Relaxed structures: Cmcm YGe3(001) on F-43m BAs(111)B

3 cells of YGe3(001) on 12 of BAs(111)B, with [310] along [1-21]; the film is strained by −2.4% and −3.6% in the plane and +2.1% along its normal. The learned potential PET-MAD placed the film on the substrate, for up to three pairs of terminations. DFT then relaxed up to 6 Å on each side of the interface, with the rest of the substrate held and the rest of the film rigid, and the same atoms of each slab alone.

The strained slab of Cmcm YGe3(001) alone (54 Ge and 18 Y atoms), relaxed in r2SCAN+rVV10:
72
Lattice="0 11.7097 0 -10.1409 -5.8548 0 0 0 24" pbc="T T F"
Ge -9.678 -4.659 6.9
Ge -6.298 -2.708 6.9
Ge -2.918 -0.756 6.9
Y -6.891 6.142 6.946
Y -3.511 8.094 6.946
Y -0.131 10.045 6.946
Ge -7.484 3.264 7.09
Ge -4.103 5.216 7.09
Ge -0.723 7.168 7.09
Ge -9.661 -0.792 7.191
Ge -6.281 1.159 7.191
Ge -2.901 3.111 7.191
Y -8.517 -2.778 8.942
Y -5.136 -0.827 8.941
Y -1.756 1.125 8.941
Ge -9.115 2.211 8.855
Ge -5.734 4.163 8.855
Ge -2.354 6.114 8.855
Ge -7.911 0.076 8.996
Ge -4.531 2.027 8.996
Ge -1.151 3.979 8.996
Ge -8.994 5.869 8.981
Ge -5.613 7.82 8.981
Ge -2.233 9.772 8.981
Ge -9.766 -4.518 10.999
Ge -6.386 -2.566 10.999
Ge -9.607 -0.882 11.031
Ge -3.005 -0.615 10.999
Ge -6.227 1.07 11.031
Ge -2.847 3.021 11.031
Y -6.84 6.032 10.979
Y -3.46 7.984 10.979
Y -0.079 9.935 10.979
Ge -7.457 3.166 11.083
Ge -4.076 5.118 11.082
Ge -0.696 7.069 11.082
Ge -7.891 0.047 12.813
Ge -4.511 1.998 12.813
Ge -1.13 3.95 12.813
Ge -9.114 2.144 12.926
Ge -5.734 4.095 12.926
Ge -2.354 6.047 12.926
Y -8.502 -2.801 13.02
Y -5.122 -0.85 13.02
Y -1.742 1.102 13.02
Ge -8.973 5.819 12.98
Ge -5.593 7.771 12.98
Ge -2.212 9.722 12.98
Ge -7.42 3.123 14.92
Ge -4.04 5.075 14.92
Ge -0.659 7.026 14.92
Ge -9.698 -4.63 15.008
Ge -6.317 -2.678 15.008
Ge -2.937 -0.727 15.008
Y -6.816 5.985 15.037
Y -3.435 7.937 15.037
Y -0.055 9.888 15.037
Ge -9.572 -0.921 15.166
Ge -6.192 1.031 15.166
Ge -2.812 2.982 15.166
Ge -9.023 2.001 16.712
Ge -5.642 3.953 16.712
Ge -2.262 5.904 16.712
Ge -7.819 -0.062 16.945
Ge -4.439 1.889 16.945
Ge -1.059 3.841 16.945
Y -8.433 -2.912 17.024
Y -5.052 -0.96 17.024
Y -1.672 0.991 17.024
Ge -9.027 5.913 17.115
Ge -5.646 7.865 17.115
Ge -2.266 9.816 17.115

The interface (96 As, 96 B, 54 Ge and 18 Y atoms), relaxed in r2SCAN+rVV10:
264
Lattice="0 11.7097 0 -10.1409 -5.8548 0 0 0 48" pbc="T T F"
As -5.043 -2.898 6.865
As -8.424 2.957 6.865
As -1.663 2.957 6.865
B -6.549 -3.782 8.353
B -5.053 -1.204 8.416
B -9.93 2.073 8.353
B -6.967 2.083 8.364
B -3.169 2.073 8.353
B -0.207 2.083 8.364
B -8.433 4.651 8.416
B -1.673 4.651 8.416
B -3.587 7.938 8.364
B -8.432 -0.959 8.648
B -1.672 -0.959 8.648
B -5.052 4.896 8.648
As -10.099 -5.822 8.877
As -8.44 -2.928 8.877
As -6.718 0.033 8.877
As -3.383 0.029 8.876
As -5.059 2.927 8.877
As -6.764 5.884 8.876
As -3.338 5.888 8.877
As -0.003 5.883 8.876
As -1.679 8.782 8.877
As -5.09 -2.916 9.51
As -8.47 2.939 9.51
As -1.709 2.939 9.51
B -10.138 -5.841 11.081
B -8.453 -2.939 11.098
B -6.758 0.014 11.081
B -3.381 0.015 11.08
B -5.073 2.916 11.098
B -6.762 5.87 11.08
B -3.377 5.869 11.081
B -0.001 5.87 11.08
B -1.692 8.77 11.098
B -8.448 2.915 11.429
B -1.687 2.915 11.429
B -5.067 8.77 11.429
As -5.068 0.97 11.799
As -8.448 6.825 11.799
As -1.688 6.825 11.799
As -10.119 -1.923 11.857
As -6.786 -1.936 11.852
As -3.358 -1.923 11.857
As -8.451 0.942 11.86
As -1.691 0.942 11.86
As -6.738 3.932 11.857
As -3.405 3.919 11.852
As -5.071 6.797 11.86
As -0.025 9.773 11.852
B -8.451 -4.879 13.914
B -6.761 -1.952 13.914
B -3.38 -1.952 13.914
B -8.451 0.976 13.914
B -5.07 0.976 13.914
B -1.69 0.976 13.914
B -6.761 3.903 13.914
B -3.38 3.903 13.914
B 0 3.903 13.914
B -5.07 6.831 13.914
B -1.69 6.831 13.914
B 0 9.758 13.914
As -6.761 -3.903 14.604
As -8.451 -0.976 14.604
As -5.07 -0.976 14.604
As -1.69 -0.976 14.604
As -6.761 1.952 14.604
As -3.38 1.952 14.604
As 0 1.952 14.604
As -8.451 4.879 14.604
As -5.07 4.879 14.604
As -1.69 4.879 14.604
As -3.38 7.807 14.604
As 0 7.807 14.604
B -6.761 -3.903 16.674
B -8.451 -0.976 16.674
B -5.07 -0.976 16.674
B -1.69 -0.976 16.674
B -6.761 1.952 16.674
B -3.38 1.952 16.674
B 0 1.952 16.674
B -8.451 4.879 16.674
B -5.07 4.879 16.674
B -1.69 4.879 16.674
B -3.38 7.807 16.674
B 0 7.806 16.674
As -8.451 -2.927 17.364
As -5.07 -2.927 17.364
As -6.761 0 17.364
As -3.38 0 17.364
As 0 0 17.364
As -8.451 2.927 17.364
As -5.07 2.927 17.364
As -1.69 2.927 17.364
As -6.761 5.855 17.364
As -3.38 5.855 17.364
As 0 5.855 17.364
As -1.69 8.782 17.364
B -8.451 -2.927 19.434
B -5.07 -2.927 19.434
B -6.761 0 19.434
B -3.38 0 19.434
B 0 0 19.434
B -8.451 2.927 19.434
B -5.07 2.927 19.434
B -1.69 2.927 19.434
B -6.761 5.855 19.434
B -3.38 5.855 19.434
B 0 5.855 19.434
B -1.69 8.782 19.434
As -8.451 -4.879 20.124
As -6.761 -1.952 20.124
As -3.38 -1.952 20.124
As -8.451 0.976 20.124
As -5.07 0.976 20.124
As -1.69 0.976 20.124
As -6.761 3.903 20.124
As -3.38 3.903 20.124
As 0 3.903 20.124
As -5.07 6.831 20.124
As -1.69 6.831 20.124
As 0 9.758 20.124
B -8.451 -4.879 22.194
B -6.761 -1.952 22.194
B -3.38 -1.952 22.194
B -8.451 0.976 22.194
B -5.07 0.976 22.194
B -1.69 0.976 22.194
B -6.761 3.903 22.194
B -3.38 3.903 22.194
B 0 3.903 22.194
B -5.07 6.831 22.194
B -1.69 6.831 22.194
B 0 9.758 22.194
As -6.761 -3.903 22.884
As -8.451 -0.976 22.884
As -5.07 -0.976 22.884
As -1.69 -0.976 22.884
As -6.761 1.952 22.884
As -3.38 1.952 22.884
As 0 1.952 22.884
As -8.451 4.879 22.884
As -5.07 4.879 22.884
As -1.69 4.879 22.884
As -3.38 7.807 22.884
As 0 7.806 22.884
B -6.764 -3.901 24.849
B -10.135 1.955 24.839
B -3.385 1.95 24.845
B -8.446 -0.976 24.988
B -5.071 -0.974 25.015
B -6.772 1.944 25.013
B -0.016 1.95 25.007
B -8.459 4.892 25.011
B -5.078 4.869 25.002
B -1.692 4.889 24.994
B -3.393 7.802 24.998
B -1.679 10.727 24.987
As -8.42 -2.949 25.627
As -3.355 0.044 25.632
As -10.125 0.055 25.633
As -1.752 2.917 25.648
As -1.648 8.747 25.62
As -5.126 -2.95 25.676
As -6.765 -0.008 25.698
As -0.013 0 25.706
As -8.502 2.92 25.662
As -5.041 2.879 25.661
As -3.394 5.85 25.657
As -6.764 5.909 25.655
B -7.768 -3.33 27.537
B -10.108 0.846 27.539
B -3.351 0.839 27.535
B -0.955 8.336 27.509
B -4.343 2.427 27.576
B -9.254 2.486 27.567
B -2.469 2.518 27.551
B -6.835 6.736 27.56
B -5.869 8.314 27.594
B -3.368 5.848 27.688
B -6.769 -0.032 27.766
B -0.022 0.028 27.779
As -1.732 6.739 28.529
As -8.546 -4.881 28.626
As -5.056 0.774 28.596
As -1.614 1.033 28.645
As -3.478 3.977 28.618
As -6.86 -1.902 28.654
As -8.361 0.975 28.663
As -4.996 6.777 28.65
As -0.188 9.84 28.665
Y -8.563 3.103 30.89
Ge -4.853 8.124 30.944
Ge -1.377 10.166 30.948
Ge -7.886 -1.827 31.004
Ge -1.331 1.982 30.991
Y -5.281 5.023 31.008
Ge -8.021 5.933 30.964
Ge -9.239 0.238 31.107
Ge -4.677 0.198 31.079
Ge -2.468 4.157 31.085
Y -1.856 7.001 31.265
Ge -5.879 2.243 31.44
Ge -9.602 -3 32.585
Ge -6.273 -1.046 32.802
Ge -2.818 0.968 32.795
Y -6.899 -3.896 33.038
Y -3.484 -1.873 32.951
Y -0.051 0.068 33.031
Ge -7.569 1.064 32.954
Ge -4.011 3.125 32.955
Ge -0.691 4.948 33.045
Ge -4.045 6.737 33.014
Ge -0.492 8.747 32.977
Ge -7.314 4.721 33.102
Ge -9.173 0.101 34.918
Ge -2.36 4.031 34.93
Ge -5.783 2.075 35.027
Ge -8.083 6.072 35.044
Y -1.801 6.908 34.972
Ge -4.745 8.066 35.022
Ge -1.329 10.027 35.005
Ge -7.903 -1.962 35.073
Ge -4.569 -0.023 35.072
Ge -1.202 1.903 35.073
Y -8.567 2.978 35.066
Y -5.161 4.945 35.051
Ge -9.604 -2.99 36.836
Ge -6.223 -1.039 36.836
Ge -2.843 0.913 36.836
Ge -7.447 1.059 36.948
Ge -4.067 3.01 36.948
Ge -0.686 4.962 36.948
Y -6.834 -3.887 37.042
Y -3.454 -1.935 37.042
Y -0.074 0.017 37.042
Ge -7.305 4.734 37.002
Ge -3.925 6.685 37.002
Ge -0.545 8.637 37.002
Ge -9.133 0.086 38.942
Ge -5.752 2.038 38.942
Ge -2.372 3.989 38.942
Ge -8.03 5.994 39.03
Ge -4.65 7.946 39.03
Ge -1.269 9.898 39.03
Y -8.528 2.948 39.059
Y -5.148 4.9 39.059
Y -1.768 6.851 39.059
Ge -7.905 -2.006 39.188
Ge -4.524 -0.055 39.188
Ge -1.144 1.897 39.188
Ge -7.355 0.916 40.734
Ge -3.975 2.867 40.734
Ge -0.595 4.819 40.734
Ge -9.532 -3.099 40.967
Ge -6.152 -1.148 40.967
Ge -2.772 0.804 40.967
Y -6.765 7.712 41.046
Y -3.385 9.664 41.046
Y -0.004 11.616 41.046
Ge -7.359 4.828 41.137
Ge -3.979 6.779 41.137
Ge -0.599 8.731 41.137
